Relaxed structures: amorphous SiO2/HfO2 with an oxide layer of 75% Ho and 25% W

Each slab has the added oxide between SiO2 below and HfO2 above. Learned potentials melted, quenched and relaxed it. DFT then relaxed only its middle, for up to 12 steps.

A slab (Hf24Ho6O111Si24W2), relaxed in r2SCAN:
167
Lattice="10.5 0 0 0 10.5 0 0 0 29" pbc="T T F"
O 5.545 3.432 5.05
O 0.218 3.483 5.045
O 7.656 1.917 5.118
O 2.867 2.865 5.083
O 0.972 0.906 5.181
O 0.403 8.743 5.238
O 8.999 10.304 5.238
O 10.279 6.094 5.355
O 8.203 4.44 5.454
Si 1.363 2.436 5.572
Si 7.058 3.302 5.666
Si 9.795 4.607 5.805
O 2.228 7.192 5.768
Si 0.024 10.211 5.76
Si 4.264 2.882 5.929
Si 7.805 0.562 5.983
Si 0.621 7.326 5.978
O 6.435 10.212 5.979
O 4.045 9.175 6.228
O 4.459 1.349 6.458
Si 3.308 7.849 6.777
Si 5.028 10.358 6.761
O 4.31 6.599 7.066
O 1.403 2.57 7.193
O 6.815 3.069 7.237
O 4.238 3.925 7.186
O 10.083 4.404 7.417
O 0.079 10.281 7.397
O 8.265 0.832 7.528
O 2.075 5.135 7.598
O 0.199 7.421 7.563
Si 3.682 5.298 7.82
Si 1.043 3.939 7.993
O 2.537 8.238 8.165
O 5.268 10.115 8.34
Si 9.358 0.05 8.449
Si 6.579 3.221 8.835
Si 1.176 7.661 8.803
O 6.421 4.83 9.094
O 8.895 9.132 9.055
O 5.19 2.471 9.233
O 3.84 5.657 9.39
O 1.204 3.635 9.535
O 9.955 0.987 9.589
O 7.723 6.921 9.704
O 7.683 2.733 9.893
Si 5.186 9.705 9.887
O 4.428 8.278 9.977
Si 7.958 8.441 10.177
O 0.927 7.391 10.288
Si 6.992 5.637 10.37
O 6.688 9.404 10.384
Si 4.28 6.755 10.491
O 4.546 0.418 10.743
Si 4.725 2.062 10.741
O 3.308 2.789 11.05
Si 1.742 3.311 11.056
Si 10.081 1.144 11.196
O 5.707 6.286 11.197
O 7.792 4.7 11.412
O 0.845 2.05 11.547
Si 7.576 2.96 11.637
O 8.58 8.288 11.642
O 8.688 1.66 11.825
O 5.937 2.501 11.753
O 3.342 6.743 11.755
O 10.386 10.174 11.817
O 1.435 4.589 11.922
Ho 1.398 6.543 12.7
Si 9.488 9.138 12.655
O 7.819 3.217 13.333
Ho 4.637 6.774 13.525
O 10.291 8.031 13.519
O 8.662 9.917 13.83
O 2.726 8.002 13.887
O 5.834 8.563 14.057
O 3.05 5.377 14.172
Ho 8.498 4.979 14.449
O 6.32 5.513 14.457
O 0.392 5.215 14.58
Ho 7.855 1.481 14.698
O 1.739 2.828 14.903
W 1.91 4.472 15.321
Si 2.371 8.608 15.323
Hf 9.621 8.931 15.456
O 1.019 9.482 15.49
O 6.083 0.326 15.592
W 5.694 9.076 15.747
O 9.009 6.998 15.792
O 3.674 9.577 15.759
O 8.273 3.446 15.916
O 4.799 7.143 16.015
O 8.969 0.291 16.138
O 3.905 3.997 16.178
Hf 5.431 5.276 16.188
O 2.208 7.404 16.421
O 7.223 8.538 16.552
O 1.68 4.58 17.188
O 7.01 5.399 17.488
Ho 3.665 0.346 17.664
O 9.622 8.855 17.745
Hf 8.554 7.066 17.775
O 5.04 9.002 17.772
O 4.815 2.207 17.899
O 9.953 2.17 17.921
Hf 8.486 3.654 17.944
O 9.646 5.381 17.915
O 7.437 1.871 17.977
Hf 3.423 7.498 17.991
Hf 8.865 0.417 18.113
O 4.408 5.546 18.133
Hf 3.33 3.626 18.204
O 2.239 1.819 18.275
O 2.553 9.267 18.532
O 1.912 6.839 19.148
O 7.108 7.288 19.247
Hf 6.021 2.019 19.442
Hf 0.558 5.434 19.415
Ho 0.691 8.774 19.382
O 7.39 10.381 19.426
Hf 0.705 2.204 19.484
O 7.124 3.853 19.517
Hf 5.934 5.538 19.474
Hf 5.996 9.003 19.554
O 1.892 3.9 19.699
O 10.211 0.314 19.767
O 4.757 0.279 19.857
O 4.637 3.718 19.938
O 9.817 3.719 19.928
O 9.821 7.097 19.877
O 4.638 7.327 19.945
O 0.554 1.993 21.58
O 5.803 1.992 21.578
O 0.556 5.493 21.581
O 5.806 5.494 21.581
O 0.555 8.992 21.58
O 5.805 8.992 21.581
O 3.276 1.99 21.775
O 8.527 1.99 21.774
O 3.276 5.489 21.775
O 8.527 5.489 21.776
O 3.277 8.988 21.776
O 8.526 8.989 21.776
Hf 4.39 0.239 22.063
Hf 9.64 0.24 22.062
Hf 4.39 3.739 22.063
Hf 9.642 3.739 22.064
Hf 4.391 7.239 22.065
Hf 9.641 7.24 22.064
Hf 1.804 1.988 23.164
Hf 7.054 1.988 23.164
Hf 1.805 5.488 23.166
Hf 7.055 5.488 23.165
Hf 1.805 8.986 23.165
Hf 7.055 8.987 23.164
O 0.509 0.242 23.537
O 5.758 0.243 23.536
O 0.508 3.742 23.538
O 5.759 3.742 23.536
O 0.508 7.243 23.54
O 5.758 7.242 23.539
O 2.95 0.238 23.586
O 8.2 0.237 23.586
O 2.951 3.738 23.589
O 8.201 3.738 23.588
O 2.949 7.236 23.588
O 8.199 7.237 23.587

A slab (Hf24Ho6O111Si24W2), relaxed in r2SCAN:
167
Lattice="10.5 0 0 0 10.5 0 0 0 29" pbc="T T F"
O 1.528 5.65 5.073
O 10.086 7.745 5.172
O 4.692 8.739 5.214
O 2.846 0.21 5.322
O 0.362 1.265 5.348
O 2.357 2.89 5.274
O 7.409 8.107 5.261
O 3.949 4.829 5.698
O 2.122 8.178 5.693
O 8.904 10.155 5.742
Si 1.901 1.433 5.836
Si 2.369 4.428 5.828
Si 0.961 7.053 5.754
Si 8.849 8.543 5.893
Si 3.306 9.261 5.92
O 8.444 2.309 5.973
O 6.804 4.389 5.986
Si 5.981 8.136 6.024
Si 9.491 1.085 6.194
Si 5.364 5.053 6.467
O 5.612 6.641 6.507
Si 8.04 3.655 6.797
O 9.398 4.539 7.049
O 1.598 4.3 7.283
O 0.579 6.617 7.272
O 6.166 9.104 7.332
O 1.927 1.31 7.469
O 8.875 8.168 7.468
O 3.611 9.394 7.52
O 9.86 1.13 7.781
Si 0.256 5.11 7.787
O 5.057 4.369 7.898
O 7.438 3.297 8.274
Si 4.966 9.235 8.411
Si 0.757 1.27 8.585
Si 6.238 4.145 8.981
Si 8.784 8.543 9.037
O 6.912 5.56 9.305
O 10.342 8.53 9.336
O 5.365 0.025 9.396
O 0.144 5.17 9.373
O 4.872 8.012 9.449
O 7.978 9.914 9.428
O 1.295 0.055 9.543
O 0.721 2.497 9.594
O 2.357 8.122 9.894
O 8.197 7.512 10.11
Si 1.081 9.081 10.131
O 5.438 3.703 10.31
O 2.842 3.811 10.324
Si 6.767 10.486 10.344
Si 3.749 7.611 10.563
O 3.912 6.038 10.745
Si 7.59 6.118 10.655
O 7.127 1.477 10.903
Si 1.638 2.892 10.891
Si 4.146 4.464 10.981
Si 10.369 5.149 10.967
O 8.773 5.128 11.167
O 0.465 6.509 11.611
O 2.336 1.692 11.682
O 0.599 3.885 11.683
O 0.725 9.105 11.721
O 6.269 9.716 11.674
O 6.573 6.42 11.836
Ho 3.991 0.368 11.883
O 3.841 8.426 11.971
Si 7.055 1.83 12.51
O 4.332 4.201 12.565
Si 0.209 7.797 12.556
O 7.029 3.444 12.835
O 5.376 1.784 12.961
O 9.205 7.899 13.139
Ho 6.837 8.038 13.061
O 8.011 0.968 13.424
Si 5.492 3.482 13.449
O 2.992 10.265 13.604
O 1.168 7.671 13.882
Hf 3.111 8.361 14.046
O 4.912 7.638 14.551
O 0.294 2.062 14.683
O 0.13 5.16 14.818
O 5.395 3.956 14.944
O 7.49 7.048 14.929
Ho 2.214 0.91 15.304
Ho 9.585 7.366 15.303
Ho 8.812 1.062 15.436
O 4.311 1.112 15.534
W 0.342 3.621 15.644
O 6.218 9.69 15.551
O 9.462 9.49 15.788
O 2.704 9.05 15.86
O 6.806 1.885 15.988
O 2.182 3.442 15.979
O 9.079 3.42 16.174
Hf 6.208 7.804 16.204
W 5.655 0.631 16.612
Ho 6.02 3.895 16.998
O 1.534 0.537 17.323
O 7.979 7.861 17.304
O 9.446 0.963 17.649
O 0.473 3.052 17.647
O 7.711 5.31 17.599
O 4.102 4.921 17.74
O 0.664 5.502 17.69
O 0.547 8.366 17.744
Hf 2.412 9.278 17.827
O 4.346 10.143 17.823
O 7.192 10.434 17.777
O 5.019 2.098 17.861
Hf 9.218 9.365 17.873
Hf 2.271 4.115 18.055
O 5.564 7.339 18.09
Hf 9.149 3.915 18.294
O 7.402 2.94 18.474
O 2.647 7.649 19.016
Hf 0.586 1.373 19.08
Hf 7.633 6.628 19.087
O 2.491 2.491 19.181
Hf 4.235 6.313 19.234
Hf 0.601 6.825 19.215
Hf 4.099 1.089 19.324
Hf 7.833 1.223 19.301
O 9.292 7.83 19.411
O 9.567 2.569 19.73
O 2.375 5.27 19.738
O 9.365 5.373 19.697
O 2.361 10.441 19.687
O 5.994 5.459 19.806
O 9.523 10.43 19.759
O 5.945 0.445 19.884
O 0.683 1.269 21.398
O 4.184 1.267 21.4
O 7.687 1.27 21.399
O 0.686 6.517 21.398
O 4.185 6.518 21.395
O 7.685 6.52 21.397
O 0.689 3.991 21.594
O 4.187 3.991 21.595
O 7.687 3.992 21.593
O 0.691 9.242 21.596
O 4.188 9.241 21.596
O 7.687 9.243 21.594
Hf 2.438 5.106 21.882
Hf 5.937 5.106 21.881
Hf 9.438 5.106 21.88
Hf 2.44 10.356 21.885
Hf 5.938 10.356 21.884
Hf 9.439 10.356 21.883
Hf 0.688 2.519 22.983
Hf 4.188 2.521 22.984
Hf 7.688 2.521 22.983
Hf 0.689 7.769 22.982
Hf 4.187 7.768 22.982
Hf 7.686 7.77 22.982
O 2.435 1.228 23.355
O 5.937 1.228 23.355
O 9.438 1.224 23.355
O 2.438 3.669 23.412
O 5.938 3.668 23.409
O 9.438 3.665 23.405
O 2.439 6.477 23.352
O 5.936 6.476 23.352
O 9.436 6.474 23.352
O 2.438 8.918 23.414
O 5.937 8.917 23.41
O 9.438 8.914 23.405

A slab (Hf24Ho6O111Si24W2), relaxed in r2SCAN:
167
Lattice="10.5 0 0 0 10.5 0 0 0 30" pbc="T T F"
O 2.196 9.582 5.41
O 3.457 1.497 5.55
O 4.907 9.695 5.569
O 2.229 6.995 5.695
O 3.56 4.339 5.793
O 10.252 8.343 5.926
Si 3.481 10.419 5.981
Si 1.383 8.343 6.129
O 7.583 8.795 6.18
Si 3.714 2.834 6.479
Si 2.72 5.62 6.459
Si 6.082 9.27 6.645
O 10.402 2.577 6.69
O 9.355 0.16 6.766
O 1.267 4.969 6.78
Si 9.071 9.065 6.837
O 5.261 2.635 7
O 6.335 0.138 7.461
Si 9.438 1.567 7.546
Si 0.986 3.529 7.454
O 5.471 8.047 7.509
O 2.467 2.821 7.576
O 3.37 10.364 7.621
O 7.912 2.169 7.699
O 3.667 6.087 7.706
O 1.453 8.596 7.735
Si 6.341 1.71 7.816
O 9.073 8.654 8.425
Si 4.519 7.212 8.518
Si 2.511 9.425 8.639
O 0.241 3.894 8.827
O 10.253 1.353 8.94
O 9.43 6.233 9.166
O 3.45 8.221 9.229
O 5.986 1.885 9.385
O 5.425 6.476 9.615
Si 8.988 7.685 9.712
O 1.843 10.38 9.738
Si 10.466 5.157 9.767
Si 0.64 0.88 10.215
O 1.263 6.059 10.172
O 7.519 7.789 10.351
Si 6.144 7.135 10.926
O 10.051 7.927 10.94
Si 5.691 1.679 10.955
O 1.293 2.181 10.96
O 9.831 4.57 11.148
O 4.487 0.696 11.234
Si 1 7.205 11.311
O 10.396 0.043 11.389
O 5.46 3.193 11.617
O 5.043 8.117 11.608
O 2.117 8.244 11.626
O 7.049 1.22 11.747
O 3.459 5.164 11.884
O 6.462 6.054 12.088
Ho 3.61 9.569 12.226
Si 1.617 2.452 12.538
Si 4.189 3.877 12.451
Si 10.339 4.926 12.654
O 0.612 6.381 12.698
O 3.173 2.672 12.819
O 8.027 9.373 12.755
Si 10.402 0.221 13.027
Si 7.715 0.409 12.986
O 0.759 3.69 13.137
O 1.283 1.063 13.331
O 9.134 1.216 13.276
Ho 7.069 4.321 13.267
Ho 4.362 6.595 13.271
O 9.05 5.253 13.528
O 4.971 4.426 13.772
Ho 8.995 7.771 13.789
O 6.009 8.05 13.983
O 10.411 9.489 14.075
O 3.322 8.476 14.18
O 6.894 0.694 14.371
O 7.1 5.951 15.015
O 7.385 3.122 15.244
O 4.546 6.518 15.51
O 10.308 7.114 15.565
W 6.329 7.606 15.641
Si 7.433 1.525 15.67
O 7.905 8.456 15.734
Si 3.212 8.643 15.798
O 1.694 4.842 15.971
O 2.365 9.972 16.147
O 8.872 1.156 16.351
O 4.852 8.918 16.361
W 0.193 5.7 16.544
Ho 0.274 10.082 16.512
O 5.091 4.134 16.617
O 9.269 4.668 16.57
Hf 6.933 4.614 16.655
O 2.491 7.458 16.727
O 6.311 1.271 16.829
Hf 3.563 5.303 16.804
O 6.477 6.564 17.417
Hf 5.154 0.065 17.8
O 0.516 1.065 18.129
O 0.465 6.279 18.217
Ho 9.157 2.324 18.355
O 7.443 3.763 18.381
O 3.186 3.885 18.395
O 0.527 8.944 18.424
O 6.655 9.174 18.384
O 3.499 1.019 18.484
O 3.819 6.321 18.576
O 0.36 3.643 18.678
O 3.853 8.894 18.842
Hf 2.063 7.598 18.904
Hf 1.966 2.326 18.958
Hf 5.492 7.516 18.985
O 8.839 0.64 19.675
O 5.528 0.474 19.831
O 8.879 5.864 20.037
O 5.737 5.91 20.117
Hf 0.103 10.068 20.058
Hf 7.326 4.596 20.236
Hf 3.833 4.73 20.163
Hf 0.105 4.954 20.206
O 1.92 6.052 20.245
Hf 7.303 9.902 20.201
Hf 3.533 10.323 20.286
O 1.788 0.832 20.422
O 1.993 8.79 20.6
O 2.162 3.435 20.685
O 9.033 3.376 20.65
O 5.425 3.503 20.676
O 5.72 8.526 20.718
O 9.037 8.822 20.659
O 0.268 4.618 22.311
O 3.767 4.616 22.312
O 7.27 4.618 22.311
O 0.268 9.866 22.293
O 3.765 9.865 22.292
O 7.267 9.866 22.295
O 0.27 2.095 22.502
O 3.772 2.092 22.501
O 7.271 2.094 22.503
O 0.268 7.339 22.494
O 3.77 7.34 22.495
O 7.269 7.339 22.494
Hf 2.021 3.209 22.797
Hf 5.521 3.208 22.798
Hf 9.02 3.21 22.797
Hf 2.019 8.457 22.777
Hf 5.52 8.456 22.777
Hf 9.02 8.455 22.777
Hf 0.27 0.62 23.88
Hf 3.77 0.618 23.88
Hf 7.271 0.62 23.882
Hf 0.269 5.876 23.89
Hf 3.769 5.877 23.891
Hf 7.269 5.876 23.892
O 2.021 9.831 24.246
O 5.518 9.831 24.244
O 9.022 9.829 24.245
O 2.021 1.77 24.317
O 5.522 1.769 24.319
O 9.02 1.768 24.319
O 2.017 4.584 24.266
O 5.519 4.585 24.266
O 9.018 4.584 24.266
O 2.018 7.026 24.311
O 5.519 7.027 24.313
O 9.019 7.025 24.312

A slab (Hf24Ho6O111Si24W2), relaxed in r2SCAN:
167
Lattice="10.5 0 0 0 10.5 0 0 0 30" pbc="T T F"
O 2.8 1.732 5.427
O 3.78 4.45 5.52
O 2.109 9.531 5.66
O 5.702 6.305 5.775
O 2.849 6.98 5.852
Si 3.501 2.99 6.209
Si 4.111 5.93 6.171
O 8.087 7.658 6.246
Si 2.239 0.499 6.358
Si 1.842 8.138 6.501
O 8.111 5.045 6.648
Si 7.133 6.383 6.647
O 0.204 7.961 6.558
O 4.866 2.257 6.699
O 0.777 1.049 6.785
O 9.102 10.183 6.763
Si 9.228 8.556 7.015
O 8.94 2.442 7.072
Si 9.775 1.052 7.372
O 2.535 3.349 7.474
O 3.264 0.193 7.639
Si 8.142 3.76 7.673
O 4.159 5.885 7.795
O 6.579 3.515 7.951
O 2.259 8.384 8.07
Si 5.511 2.351 8.174
O 6.653 6.576 8.19
O 4.837 8.443 8.204
Si 3.508 9.333 8.533
Si 5.133 6.892 8.638
O 8.918 8.432 8.606
O 6.283 1.079 8.819
O 9.939 0.973 8.992
Si 2.794 3.078 9.043
O 4.367 2.756 9.243
O 8.663 4.085 9.184
O 1.81 1.909 9.709
O 2.443 4.497 9.772
Si 0.626 0.823 10.084
Si 8.332 8.549 10.116
O 3.57 9.463 10.125
O 1.133 9.781 10.114
O 5.005 6.645 10.222
Si 6.893 0.907 10.321
O 7.575 9.963 10.283
O 2.125 7.194 10.43
Si 7.981 3.814 10.622
O 7.812 2.209 10.666
O 6.665 4.725 10.73
O 7.451 7.306 10.682
Si 2.238 8.769 10.768
Si 2.167 5.618 10.922
Si 6.282 6.268 11.19
O 9.521 8.601 11.234
O 0.591 5.403 11.326
O 5.822 0.952 11.521
O 10.344 0.963 11.511
O 8.887 4.234 11.963
O 3.098 5.401 12.179
O 2.385 8.98 12.346
Si 10.054 5.289 12.503
O 5.967 6.201 12.747
Si 9.282 8.315 12.805
Si 5.621 1.788 12.899
O 4.178 2.531 12.892
O 9.461 6.719 13.02
Si 10.42 0.587 13.089
O 6.68 2.974 13.253
O 0.102 9.325 13.441
Ho 4.538 4.629 13.46
O 7.978 8.833 13.525
O 1.192 1.313 13.625
Si 1.797 8.718 13.823
O 9.047 0.997 13.857
O 10.468 4.534 13.88
O 5.488 0.693 14.104
Ho 8.643 3.134 14.162
O 1.603 7.188 14.201
Ho 3.126 1.174 14.356
O 2.616 9.631 14.811
O 2.899 4.208 14.953
Ho 7.242 10.23 14.983
Hf 1.367 5.475 15.238
O 5.864 4.889 15.491
O 7.36 2.086 15.847
O 5.864 8.654 15.753
Ho 7.136 6.825 15.925
O 8.282 4.505 16.023
O 10.192 6.52 16.149
O 2.216 1.556 16.226
O 8.584 8.741 16.17
W 6.464 3.507 16.537
O 0.564 4.092 16.7
O 4.874 2.793 16.799
O 0.891 9.089 16.765
O 2.423 5.859 16.962
Ho 2.724 3.491 17.124
W 9.949 8.113 17.171
Hf 1.831 0.339 17.648
Hf 9.527 4.907 17.622
Hf 5.125 8.715 17.589
O 5.919 6.908 17.719
O 8.333 6.663 17.873
O 6.559 9.999 18.13
O 6.947 3.969 18.242
O 3.557 9.901 18.236
O 0.116 1.003 18.36
O 0.206 6.76 18.595
O 2.834 1.84 18.687
O 9.684 8.996 18.722
Hf 2.19 6.208 18.903
O 3.528 7.562 19.004
O 9.57 3.584 19.153
O 2.684 4.338 19.295
Hf 7.012 6.952 19.549
O 5.559 8.424 19.916
Hf 10.067 1.881 19.951
O 1.484 9.238 20.131
Hf 6.822 10.044 20.097
Hf 3.525 9.199 20.177
Hf 6.55 4.076 20.289
O 5.476 5.67 20.343
Hf 3.104 2.738 20.378
Hf 10.411 8.054 20.398
O 8.142 8.387 20.447
O 5.07 2.865 20.482
O 8.368 0.888 20.579
O 8.122 5.599 20.569
O 4.884 0.241 20.663
O 1.38 1.679 20.82
O 1.29 6.519 20.757
O 3.163 4.458 22.28
O 6.663 4.457 22.282
O 10.162 4.459 22.283
O 3.163 9.706 22.28
O 6.662 9.707 22.281
O 10.162 9.708 22.279
O 3.163 1.734 22.476
O 6.663 1.735 22.478
O 10.163 1.735 22.477
O 3.163 6.985 22.478
O 6.664 6.984 22.477
O 10.164 6.986 22.474
Hf 1.412 0.622 22.762
Hf 4.913 0.621 22.765
Hf 8.412 0.623 22.765
Hf 1.412 5.872 22.765
Hf 4.913 5.872 22.765
Hf 8.414 5.872 22.765
Hf 3.163 3.208 23.863
Hf 6.663 3.209 23.866
Hf 10.163 3.208 23.866
Hf 3.163 8.458 23.865
Hf 6.664 8.457 23.864
Hf 10.163 8.457 23.863
O 1.416 4.502 24.237
O 4.909 4.503 24.238
O 8.41 4.504 24.239
O 1.411 9.752 24.236
O 4.912 9.752 24.238
O 8.412 9.752 24.238
O 1.412 2.061 24.288
O 4.913 2.062 24.289
O 8.413 2.063 24.29
O 1.412 7.312 24.29
O 4.914 7.312 24.29
O 8.415 7.311 24.29

A slab (Hf24Ho6O111Si24W2), relaxed in r2SCAN:
167
Lattice="10.5 0 0 0 10.5 0 0 0 30" pbc="T T F"
O 2.996 5.014 5.218
O 5.366 3.873 5.619
O 5.246 6.572 5.558
Si 4.455 5.193 5.921
O 0.257 4.085 6.182
O 7.318 8.254 6.153
Si 1.819 4.564 6.285
O 7.016 1.911 6.357
O 10.146 8.079 6.507
Si 5.887 7.631 6.643
O 3.101 0.407 6.739
O 2.465 3.141 6.806
Si 5.922 2.995 6.879
O 1.563 6.036 6.949
O 4.772 8.794 6.896
Si 8.675 8.676 6.991
O 8.685 10.321 7.04
O 2.119 8.527 7.325
Si 8.118 1.306 7.391
Si 0.922 7.451 7.388
Si 3.167 1.871 7.487
O 9.255 2.443 7.502
Si 3.418 9.474 7.472
O 4.739 2.2 7.635
Si 10.026 3.853 7.636
O 4.248 5.209 7.579
O 6.521 4.073 7.97
O 9.201 5.213 8.036
O 6.17 6.789 8.017
O 8.483 7.932 8.416
Si 5.619 5.339 8.489
O 7.323 1.287 8.806
O 0.644 3.569 8.789
O 2.486 1.594 8.942
Si 9.276 6.598 8.935
O 0.328 7.123 8.881
O 3.622 9.763 9.075
Si 2.671 0.293 9.899
O 5.408 5.133 10.039
O 1.395 9.93 10.293
Si 7.127 0.913 10.392
Si 0.692 3.467 10.397
O 9.057 6.587 10.555
O 6.626 9.884 10.652
O 2.116 4.085 10.803
O 5.68 7.504 10.944
O 0.471 1.995 10.963
O 8.528 1.143 11.118
O 5.993 1.806 11.148
O 10.034 4.363 11.128
O 3.508 0.871 11.155
Si 5.287 6.013 11.391
Si 9.741 5.778 11.804
O 3.691 5.904 11.814
Si 6.227 8.779 11.758
Si 9.829 1.468 12.026
Si 4.593 1.738 11.953
Si 3.087 4.413 12.014
Ho 0.948 8.836 11.966
O 4.189 3.279 12.184
O 0.686 6.344 12.479
O 6.125 5.415 12.572
O 7.533 8.426 12.645
O 10.387 0.09 12.659
O 5.01 9.127 12.781
O 8.717 6.059 13.034
O 9.564 2.566 13.148
O 2.406 9.737 13.238
O 4.538 1.038 13.438
O 2.285 4.454 13.453
Si 3.948 10.017 13.629
Si 8.5 7.609 13.657
O 9.924 8.315 13.735
W 1.459 5.866 14.328
Ho 6.557 5.445 14.582
O 1.87 7.599 14.656
Ho 0.276 10.064 14.791
O 0.081 5.19 15.102
O 7.788 7.301 15.063
Ho 9.651 2.811 15.202
O 4.004 9.613 15.237
O 9.063 0.693 15.339
O 1.123 1.555 15.345
O 7.967 4.106 15.481
O 5.16 6.886 15.496
O 2.716 5.554 15.834
O 5.392 4.054 15.948
Hf 3.561 7.759 16.088
O 3.576 2.037 16.383
Si 2.014 1.644 16.662
Hf 3.694 4.028 16.808
O 6.891 9.995 16.808
Ho 6.72 7.831 16.935
O 10.204 9.47 16.911
Ho 4.822 0.17 17.163
Hf 7.085 3.703 17.211
Hf 8.625 0.378 17.263
O 8.649 2.355 17.307
O 1.545 3.044 17.434
O 2.13 0.262 17.481
O 1.985 8.121 17.543
O 6.737 5.694 17.575
O 4.681 8.448 17.561
O 5.925 2.066 17.757
W 0.886 9.23 18.403
O 4.229 4.513 18.653
O 10.213 0.49 18.878
O 9.456 4.239 18.981
O 10.314 8.008 19.141
O 7.269 7.636 19.249
O 7.578 0.364 19.299
Hf 0.656 3.318 19.283
O 6.758 3.899 19.429
O 4.675 0.333 19.469
Hf 6.11 5.908 19.513
Hf 6.177 1.827 19.722
O 1.875 9.77 19.942
O 1.722 4.771 19.964
O 2.338 2.294 20.069
Hf 3.134 0.652 20.606
Hf 9.066 0.697 20.563
Hf 3.467 4.165 20.557
Hf 8.869 7.441 20.581
Hf 8.475 4.115 20.688
O 7.66 2.216 21.03
O 10.175 2.482 20.974
O 4.69 5.72 20.998
O 7.434 5.842 20.966
O 4.688 2.406 21.077
O 9.905 5.834 21.131
O 9.558 9.335 21.162
O 3.521 0.611 22.738
O 8.772 0.612 22.728
O 3.522 4.09 22.737
O 8.773 4.089 22.729
O 3.535 7.6 22.733
O 8.786 7.6 22.724
O 0.802 0.602 22.934
O 6.05 0.602 22.933
O 0.803 4.095 22.935
O 6.051 4.095 22.933
O 0.813 7.598 22.925
O 6.061 7.599 22.921
Hf 4.934 2.349 23.224
Hf 10.186 2.348 23.218
Hf 4.946 5.848 23.215
Hf 10.199 5.846 23.211
Hf 4.946 9.349 23.217
Hf 10.198 9.349 23.209
Hf 2.276 0.6 24.325
Hf 7.529 0.6 24.317
Hf 2.278 4.095 24.324
Hf 7.529 4.095 24.317
Hf 2.284 7.597 24.318
Hf 7.536 7.598 24.309
O 1.128 2.348 24.747
O 6.381 2.35 24.746
O 8.823 2.35 24.697
O 3.572 2.351 24.706
O 3.58 5.847 24.688
O 8.83 5.847 24.68
O 1.139 5.851 24.742
O 6.391 5.853 24.738
O 1.138 9.345 24.741
O 6.392 9.346 24.739
O 3.58 9.351 24.689
O 8.831 9.351 24.678
